Relaxed structures from a DFT study of the aqueous oxidation of the Ge-H bond of GeH(SiH3)F-H (a cluster model of SiGe) by HO2⁻; 3 further explicit waters, multistep oxidation

They can include metastable forms and fragments. Learned potentials proposed many of the starting structures.

The reactants' complex (1 F, 1 Ge, 12 H, 5 O and 1 Si atoms, charge -1, singlet), relaxed in B3LYP-D4 in a continuum of water:
20
pbc="F F F"
F -0.64 -0.929 2.093
Ge 0.05 0.691 2.588
Si -0.927 2.304 1.113
H -0.388 0.785 4.059
O 0.28 -0.937 -1.046
O 0.418 -2.109 -0.179
O -2.295 -0.418 -1.052
O 0.664 -1.909 -3.454
O 2.428 0.493 -0.591
H 1.564 0.456 2.462
H -0.524 3.644 1.608
H -0.438 2.107 -0.27
H -2.403 2.172 1.169
H 0.063 -1.777 0.67
H -2.689 -1.08 -1.637
H -1.306 -0.622 -1.061
H 0.538 -1.542 -2.521
H 1.621 -2.011 -3.552
H 2.394 0.733 0.347
H 1.59 -0.052 -0.746

The products' complex (1 F, 1 Ge, 12 H, 5 O and 1 Si atoms, charge -1, singlet), relaxed in B3LYP-D4 in a continuum of water:
20
pbc="F F F"
F -1.061 -1.756 1.394
Ge 0.009 0.066 1.514
Si -1.856 0.902 0.284
H 1.059 -1.817 0.615
O 1.044 1.669 1.473
O 1.3 -0.877 0.588
O 1.493 2.43 -1.124
O 1.194 -0.248 -2.07
O -1.063 -2.941 -0.96
H 0.064 -0.199 3.029
H -1.772 2.369 0.058
H -1.905 0.222 -1.036
H -3.113 0.611 1.019
H 1.874 1.569 1.965
H 1.362 2.205 -0.169
H 1.407 1.561 -1.57
H 1.218 -0.525 -1.118
H 0.264 -0.338 -2.329
H -1.077 -2.488 -0.077
H -0.441 -2.417 -1.487

An intermediate (1 F, 1 Ge, 12 H, 5 O and 1 Si atoms, charge -1, singlet), relaxed in B3LYP-D4 in a continuum of water:
20
pbc="F F F"
F 1.824 1.464 1.289
Ge 1.396 0.449 -0.452
Si 0.684 -1.331 0.973
H 0.492 1.631 -0.844
O 0.818 -0.385 -2.196
O 1.496 -1.654 -2.397
O -2.52 1.219 0.335
O -0.546 2.302 2.06
O -1.832 -0.644 -1.686
H 2.88 0.532 -0.851
H 0.141 -2.489 0.214
H 1.834 -1.811 1.785
H -0.369 -0.853 1.904
H 0.82 -2.309 -2.15
H -1.76 1.521 0.878
H -1.984 -1.551 -1.384
H -2.166 0.576 -0.316
H -0.708 1.943 2.945
H 0.371 2.001 1.827
H -0.871 -0.612 -1.935

An intermediate (1 F, 1 Ge, 12 H, 5 O and 1 Si atoms, charge -1, singlet), relaxed in B3LYP-D4 in a continuum of water:
20
pbc="F F F"
F 1.482 1.65 0.438
Ge 0.827 -0.273 -0.407
Si 3.119 -0.368 -1.049
H -0.141 0.602 -1.22
O -2.292 -2.258 -0.213
O -2.892 -1.018 -0.652
O -0.76 2.655 1.162
O -2.51 0.593 1.485
O 0.173 -1.997 -1.043
H 0.426 -0.594 1.039
H 3.435 -1.604 -1.816
H 3.991 -0.343 0.156
H 3.466 0.801 -1.9
H -2.732 -0.409 0.122
H 0.144 2.299 0.907
H -0.624 3.134 1.993
H -1.852 1.33 1.372
H -2.148 0.045 2.198
H -1.345 -2.182 -0.565
H 0.234 -2.063 -2.008
